Relaxed surfaces of Y3RuO7 (C2221)

Miller indices refer to the conventional cell with roughly a = 7.5 Å, b = 10.5 Å, c = 7.4 Å. A slab's termination, or an adsorbate's site, needn't be the most stable one. Unless it was free, the lattice is the bulk crystal's, which may come from another functional.

A (011) slab (42 O, 6 Ru and 18 Y atoms), relaxed in r2SCAN:
66
Lattice="7.4128 0 0 0 12.7513 0 0 0 23.5184" pbc="T T F"
O 7.405 0.397 7.681
O 1.505 3.005 7.913
O 5.856 3.037 7.931
O 5.21 9.627 8.133
O 3.707 0.062 8.189
O 7.406 6.299 8.18
O 2.442 9.772 8.156
Ru -0.001 2.058 8.636
Y 5.658 11.895 8.636
Y 1.744 11.962 8.676
Y 7.169 8.454 8.808
Ru 3.72 8.648 8.841
Y 3.847 2.125 8.876
Y 1.662 5.103 8.894
Y 5.758 5.114 8.967
O 2.334 7.337 9.22
O 5.179 7.339 9.331
O 0.012 10.708 9.397
O 3.704 4.374 9.468
O 5.924 1.165 9.686
O 1.364 1.167 9.766
O 0.004 3.743 9.879
O 3.703 8.963 10.703
O 5.109 11.519 10.809
O 2.218 11.551 10.872
O 7.392 8.451 10.999
O 3.696 2.049 11.101
O 1.492 5.399 11.151
O 6.008 5.442 11.208
Y 1.947 7.55 11.629
Y 5.445 7.576 11.696
Y 5.445 0.926 11.822
Ru 0.001 4.251 11.759
Y 3.558 4.251 11.759
Y 0.127 10.627 11.759
Ru 3.699 10.627 11.759
Y 1.947 0.951 11.889
O 6.008 3.06 12.31
O 1.492 3.103 12.368
O 3.696 6.453 12.418
O 7.392 0.051 12.52
O 2.218 9.703 12.647
O 5.109 9.734 12.709
O 3.703 12.291 12.815
O 0.004 4.759 13.639
O 1.364 7.335 13.753
O 5.924 7.337 13.833
O 3.704 4.128 14.05
O 0.012 10.545 14.122
O 5.179 1.163 14.188
O 2.334 1.165 14.299
Y 1.662 3.399 14.624
Y 5.758 3.388 14.552
Y 3.847 6.376 14.643
Y 7.169 0.048 14.711
Ru 3.72 12.605 14.677
Y 1.744 9.292 14.842
Ru -0.001 6.444 14.883
Y 5.658 9.358 14.883
O 7.406 2.202 15.339
O 3.707 8.44 15.329
O 2.442 11.482 15.362
O 5.21 11.627 15.386
O 1.505 5.497 15.606
O 5.856 5.465 15.587
O 7.405 8.105 15.838

A (011) slab with H added as an adsorbate (1 H, 42 O, 6 Ru and 18 Y atoms, net moment 1 μB), relaxed in r2SCAN with the first 35 atoms held:
67
Lattice="7.4128 0 0 0 12.7513 0 0 0 23.5184" pbc="T T F"
O 7.405 0.397 6.431
O 1.505 3.005 6.663
O 5.856 3.037 6.681
O 3.707 0.062 6.939
O 7.406 6.299 6.93
O 5.21 9.627 6.883
O 2.442 9.772 6.906
Ru -0.001 2.058 7.386
Y 5.658 11.895 7.386
Y 1.744 11.962 7.426
Y 3.847 2.125 7.626
Y 1.662 5.103 7.644
Y 7.169 8.454 7.558
Ru 3.72 8.648 7.591
Y 5.758 5.114 7.717
O 2.334 7.337 7.97
O 5.179 7.339 8.081
O 0.012 10.708 8.147
O 3.704 4.374 8.218
O 5.924 1.165 8.436
O 1.364 1.167 8.516
O 0.004 3.743 8.629
O 3.703 8.963 9.453
O 5.109 11.519 9.559
O 2.218 11.551 9.622
O 7.392 8.451 9.749
O 3.696 2.049 9.851
O 1.492 5.399 9.901
O 6.008 5.442 9.958
Y 1.947 7.55 10.379
Y 5.445 7.576 10.446
Ru 0.001 4.251 10.509
Y 3.558 4.251 10.509
Y 0.127 10.627 10.509
Ru 3.699 10.627 10.509
Y 1.968 0.928 10.597
Y 5.445 0.86 10.582
O 6.03 3.03 11.074
O 1.496 3.126 11.115
O 3.679 6.454 11.194
O 0.015 0.053 11.29
O 2.151 9.672 11.419
O 5.179 9.658 11.45
O 3.69 12.267 11.559
O 7.387 4.761 12.443
O 1.435 7.295 12.549
O 5.962 7.214 12.638
O 3.715 4.14 12.831
O 7.386 10.565 12.932
O 5.12 1.136 13.003
O 2.233 1.181 12.978
Y 5.73 3.275 13.275
Y 1.651 3.372 13.354
Y 3.601 6.389 13.387
Ru 3.687 12.609 13.45
Y 0.192 0.043 13.469
Ru 0.089 6.481 13.597
Y 1.766 9.426 13.589
Y 5.633 9.352 13.578
O 7.408 2.218 14.147
O 3.678 8.433 14.085
O 2.192 11.621 14.13
O 4.969 11.489 14.159
O 1.576 5.497 14.378
O 5.864 5.403 14.564
O 0.043 8.09 14.586
H 6.016 5.405 15.515

A (011) slab with H added as an adsorbate (1 H, 42 O, 6 Ru and 18 Y atoms, net moment 1 μB), relaxed in r2SCAN with the first 35 atoms held:
67
Lattice="7.4128 0 0 0 12.7513 0 0 0 23.5184" pbc="T T F"
O 7.405 0.397 6.431
O 1.505 3.005 6.663
O 5.856 3.037 6.681
O 3.707 0.062 6.939
O 7.406 6.299 6.93
O 5.21 9.627 6.883
O 2.442 9.772 6.906
Ru -0.001 2.058 7.386
Y 5.658 11.895 7.386
Y 1.744 11.962 7.426
Y 3.847 2.125 7.626
Y 1.662 5.103 7.644
Y 7.169 8.454 7.558
Ru 3.72 8.648 7.591
Y 5.758 5.114 7.717
O 2.334 7.337 7.97
O 5.179 7.339 8.081
O 0.012 10.708 8.147
O 3.704 4.374 8.218
O 5.924 1.165 8.436
O 1.364 1.167 8.516
O 0.004 3.743 8.629
O 3.703 8.963 9.453
O 5.109 11.519 9.559
O 2.218 11.551 9.622
O 7.392 8.451 9.749
O 3.696 2.049 9.851
O 1.492 5.399 9.901
O 6.008 5.442 9.958
Y 1.947 7.55 10.379
Y 5.445 7.576 10.446
Ru 0.001 4.251 10.509
Y 3.558 4.251 10.509
Y 0.127 10.627 10.509
Ru 3.699 10.627 10.509
Y 1.931 0.947 10.622
Y 5.428 0.889 10.583
O 6.037 3.028 11.075
O 1.514 3.13 11.117
O 3.69 6.443 11.198
O 7.394 0.022 11.281
O 2.214 9.691 11.396
O 5.103 9.715 11.462
O 3.66 12.295 11.587
O 7.405 4.758 12.397
O 1.269 7.363 12.463
O 5.904 7.292 12.602
O 3.765 4.09 12.808
O 7.398 10.486 12.842
O 5.243 1.064 12.966
O 2.409 1.229 13.023
Y 5.803 3.28 13.306
Y 1.684 3.559 13.346
Y 3.926 6.336 13.425
Ru 3.775 12.454 13.51
Y 7.069 12.637 13.472
Ru 7.41 6.451 13.628
Y 1.745 9.29 13.579
Y 5.643 9.321 13.638
H 1.708 1.244 13.706
O 0.166 2.101 14.029
O 3.691 8.403 14.073
O 2.318 11.537 14.15
O 1.576 5.554 14.325
O 5.249 11.501 14.264
O 5.902 5.399 14.361
O 7.397 8.093 14.6

A (011) slab (42 O, 6 Ru and 18 Y atoms), relaxed in r2SCAN with the first 35 atoms held:
66
Lattice="7.4128 0 0 0 12.7513 0 0 0 23.5184" pbc="T T F"
O 7.405 0.397 6.431
O 1.505 3.005 6.663
O 5.856 3.037 6.681
O 3.707 0.062 6.939
O 7.406 6.299 6.93
O 5.21 9.627 6.883
O 2.442 9.772 6.906
Ru -0.001 2.058 7.386
Y 5.658 11.895 7.386
Y 1.744 11.962 7.426
Y 3.847 2.125 7.626
Y 1.662 5.103 7.644
Y 7.169 8.454 7.558
Ru 3.72 8.648 7.591
Y 5.758 5.114 7.717
O 2.334 7.337 7.97
O 5.179 7.339 8.081
O 0.012 10.708 8.147
O 3.704 4.374 8.218
O 5.924 1.165 8.436
O 1.364 1.167 8.516
O 0.004 3.743 8.629
O 3.703 8.963 9.453
O 5.109 11.519 9.559
O 2.218 11.551 9.622
O 7.392 8.451 9.749
O 3.696 2.049 9.851
O 1.492 5.399 9.901
O 6.008 5.442 9.958
Y 1.947 7.55 10.379
Y 5.445 7.576 10.446
Ru 0.001 4.251 10.509
Y 3.558 4.251 10.509
Y 0.127 10.627 10.509
Ru 3.699 10.627 10.509
Y 5.457 0.916 10.607
Y 1.96 0.96 10.608
O 6.017 3.043 11.078
O 1.496 3.117 11.101
O 3.692 6.453 11.172
O 0.013 0.053 11.275
O 2.213 9.713 11.403
O 5.102 9.722 11.453
O 3.7 12.289 11.566
O 7.408 4.76 12.389
O 1.33 7.352 12.49
O 5.905 7.33 12.589
O 3.703 4.124 12.8
O 7.388 10.544 12.869
O 2.233 1.168 12.977
O 5.086 1.16 13.009
Y 5.75 3.364 13.321
Y 1.651 3.42 13.356
Y 3.847 6.37 13.399
Ru 3.69 12.606 13.428
Y 0.207 0.046 13.465
Ru 7.404 6.447 13.63
Y 1.725 9.304 13.597
Y 5.64 9.349 13.627
O 0.005 2.204 14.097
O 3.681 8.44 14.073
O 2.213 11.596 14.09
O 4.995 11.531 14.159
O 1.512 5.513 14.342
O 5.855 5.454 14.341
O 7.393 8.106 14.589

A (011) slab (42 O, 6 Ru and 18 Y atoms), relaxed in HSE06+D4 with the first 35 atoms held:
66
Lattice="7.4128 0 0 0 12.7513 0 0 0 23.5184" pbc="T T F"
O 7.405 0.397 6.431
O 1.505 3.005 6.663
O 5.856 3.037 6.681
O 3.707 0.062 6.939
O 7.406 6.299 6.93
O 5.21 9.627 6.883
O 2.442 9.772 6.906
Ru -0.001 2.058 7.386
Y 5.658 11.895 7.386
Y 1.744 11.962 7.426
Y 3.847 2.125 7.626
Y 1.662 5.103 7.644
Y 7.169 8.454 7.558
Ru 3.72 8.648 7.591
Y 5.758 5.114 7.717
O 2.334 7.337 7.97
O 5.179 7.339 8.081
O 0.012 10.708 8.147
O 3.704 4.374 8.218
O 5.924 1.165 8.436
O 1.364 1.167 8.516
O 0.004 3.743 8.629
O 3.703 8.963 9.453
O 5.109 11.519 9.559
O 2.218 11.551 9.622
O 7.392 8.451 9.749
O 3.696 2.049 9.851
O 1.492 5.399 9.901
O 6.008 5.442 9.958
Y 1.947 7.55 10.379
Y 5.445 7.576 10.446
Ru 0.001 4.251 10.509
Y 3.558 4.251 10.509
Y 0.127 10.627 10.509
Ru 3.699 10.627 10.509
Y 5.444 0.926 10.547
Y 1.945 0.952 10.615
O 6.031 3.058 11.037
O 1.482 3.106 11.099
O 7.39 0.048 11.246
O 3.7 6.454 11.154
O 2.234 9.707 11.377
O 5.082 9.742 11.446
O 3.703 12.288 11.543
O 0.001 4.755 12.36
O 1.333 7.339 12.47
O 5.914 7.345 12.563
O 3.705 4.132 12.78
O 0.009 10.533 12.845
O 5.181 1.163 12.896
O 2.376 1.179 13.029
Y 1.659 3.396 13.334
Y 5.761 3.377 13.26
Y 7.126 0.047 13.413
Y 3.914 6.378 13.355
Ru 3.722 12.614 13.387
Y 1.742 9.272 13.548
Ru 7.408 6.445 13.596
Y 5.653 9.363 13.598
O 7.408 2.195 14.024
O 3.706 8.432 14.028
O 2.477 11.472 14.03
O 5.204 11.632 14.08
O 1.447 5.494 14.319
O 5.861 5.459 14.282
O 7.398 8.088 14.543

A (011) slab with H added as an adsorbate (1 H, 42 O, 6 Ru and 18 Y atoms, net moment 1 μB), relaxed in HSE06+D4 with the first 35 atoms held:
67
Lattice="7.4128 0 0 0 12.7513 0 0 0 23.5184" pbc="T T F"
O 7.405 0.397 6.431
O 1.505 3.005 6.663
O 5.856 3.037 6.681
O 3.707 0.062 6.939
O 7.406 6.299 6.93
O 5.21 9.627 6.883
O 2.442 9.772 6.906
Ru -0.001 2.058 7.386
Y 5.658 11.895 7.386
Y 1.744 11.962 7.426
Y 3.847 2.125 7.626
Y 1.662 5.103 7.644
Y 7.169 8.454 7.558
Ru 3.72 8.648 7.591
Y 5.758 5.114 7.717
O 2.334 7.337 7.97
O 5.179 7.339 8.081
O 0.012 10.708 8.147
O 3.704 4.374 8.218
O 5.924 1.165 8.436
O 1.364 1.167 8.516
O 0.004 3.743 8.629
O 3.703 8.963 9.453
O 5.109 11.519 9.559
O 2.218 11.551 9.622
O 7.392 8.451 9.749
O 3.696 2.049 9.851
O 1.492 5.399 9.901
O 6.008 5.442 9.958
Y 1.947 7.55 10.379
Y 5.445 7.576 10.446
Ru 0.001 4.251 10.509
Y 3.558 4.251 10.509
Y 0.127 10.627 10.509
Ru 3.699 10.627 10.509
Y 1.967 0.929 10.564
Y 5.449 0.859 10.552
O 6.055 3.026 11.058
O 1.487 3.132 11.091
O 3.678 6.452 11.184
O 0.017 0.054 11.273
O 5.185 9.647 11.428
O 2.146 9.67 11.4
O 3.691 12.294 11.549
O 7.39 4.761 12.409
O 1.437 7.292 12.531
O 5.993 7.217 12.609
O 3.716 4.14 12.809
O 2.235 1.186 12.945
O 7.386 10.567 12.93
O 5.076 1.158 12.993
Y 5.734 3.276 13.238
Y 1.648 3.369 13.309
Y 0.25 0.047 13.425
Y 3.561 6.388 13.353
Ru 3.686 12.618 13.384
Y 5.631 9.34 13.52
Y 1.774 9.429 13.538
Ru 0.093 6.482 13.565
O 3.679 8.428 14.03
O 7.409 2.213 14.085
O 4.921 11.484 14.076
O 2.205 11.632 14.059
O 1.566 5.492 14.327
O 5.905 5.399 14.521
O 0.053 8.059 14.548
H 6.052 5.398 15.469
